Relaxed crystal structures

GdAg3Br6 (C2), relaxed in r2SCAN+rVV10:
{"group": "C2", "cell": {"a": 7.015, "b": 12.089, "c": 6.99, "beta": 109.52}, "sites": [["Ag", "2a", 0, 0, 0], ["Ag", "2a", 0, 0.3425, 0], ["Ag", "2b", 0, 0.834, 0.5], ["Gd", "2a", 0, 0.6718, 0], ["Br", "4c", 0.248, 0.8361, 0.2562], ["Br", "4c", 0.248, 0.172, 0.2442], ["Br", "4c", 0.2482, 0.5079, 0.2527]]}

Li3GdBr6 (C2), relaxed in r2SCAN+rVV10:
{"group": "C2", "cell": {"a": 6.842, "b": 11.879, "c": 6.775, "beta": 110.03}, "sites": [["Li", "2a", 0, 0, 0], ["Li", "2a", 0, 0.3391, 0], ["Li", "2b", 0, 0.8353, 0.5], ["Gd", "2a", 0, 0.6698, 0], ["Br", "4c", 0.2437, 0.8414, 0.254], ["Br", "4c", 0.2429, 0.1774, 0.2468], ["Br", "4c", 0.2442, -0.0018, 0.7595]]}

K3GdBr6 (C2), relaxed in r2SCAN+rVV10:
{"group": "C2", "cell": {"a": 8.008, "b": 13.444, "c": 7.681, "beta": 110.86}, "sites": [["K", "2a", 0, 0, 0], ["K", "2a", 0, 0.324, 0], ["K", "2b", 0, 0.8437, 0.5], ["Gd", "2a", 0, 0.6581, 0], ["Br", "4c", 0.2075, 0.6615, 0.7689], ["Br", "4c", 0.2223, 0.8084, 0.2252], ["Br", "4c", 0.2287, 0.5103, 0.2281]]}

Tl3GdBr6 (C2), relaxed in r2SCAN+rVV10:
{"group": "C2", "cell": {"a": 8.029, "b": 13.914, "c": 7.384, "beta": 112.96}, "sites": [["Tl", "2a", 0, 0, 0], ["Tl", "2a", 0, 0.3323, 0], ["Tl", "2b", 0, 0.8444, 0.5], ["Gd", "2a", 0, 0.662, 0], ["Br", "4c", 0.2058, 0.6631, 0.7629], ["Br", "4c", 0.2334, 0.8066, 0.2372], ["Br", "4c", 0.2297, 0.52, 0.2436]]}

Na3GdBr6 (P21/c), relaxed in r2SCAN+rVV10:
{"group": "P2_1/c", "cell": {"a": 7.068, "b": 7.68, "c": 12.685, "beta": 122.8}, "sites": [["Na", "2a", 0, 0, 0], ["Na", "4e", 0.2037, 0.0966, 0.7426], ["Gd", "2d", 0.5, 0, 0.5], ["Br", "4e", 0.1029, 0.1793, 0.4282], ["Br", "4e", 0.2555, 0.6862, 0.4219], ["Br", "4e", 0.4072, 0.0593, 0.2558]]}

NaGdBr4 (P2/c), relaxed in r2SCAN+rVV10:
{"group": "P2/c", "cell": {"a": 6.603, "b": 8.122, "c": 7.144, "beta": 91.08}, "sites": [["Na", "2e", 0, 0.1388, 0.25], ["Gd", "2f", 0.5, 0.6545, 0.25], ["Br", "4g", 0.2478, 0.1187, 0.585], ["Br", "4g", 0.2607, 0.3941, 0.0729]]}

GdBr2Cl (C2/m), relaxed in r2SCAN+rVV10:
{"group": "C2/m", "cell": {"a": 7.221, "b": 12.088, "c": 6.701, "beta": 110.44}, "sites": [["Gd", "4g", 0, 0.1653, 0], ["Br", "8j", 0.2436, 0.1713, 0.7493], ["Cl", "4i", 0.2083, 0, 0.2401]]}

GdIBr2 (C2/m), relaxed in r2SCAN+rVV10:
{"group": "C2/m", "cell": {"a": 7.155, "b": 13.011, "c": 6.882, "beta": 107.08}, "sites": [["Gd", "4g", 0, 0.1685, 0], ["I", "4i", 0.2374, 0, 0.2705], ["Br", "8j", 0.255, 0.181, 0.7562]]}

GdSbBr6 (C2), relaxed in r2SCAN+rVV10:
{"group": "C2", "cell": {"a": 7.097, "b": 12.269, "c": 6.752, "beta": 110.35}, "sites": [["Gd", "2a", 0, 0, 0], ["Sb", "2a", 0, 0.3328, 0], ["Br", "4c", 0.2366, 0.1672, 0.2562], ["Br", "4c", 0.2444, 0.3376, 0.7501], ["Br", "4c", 0.2471, 0.9944, 0.7495]]}
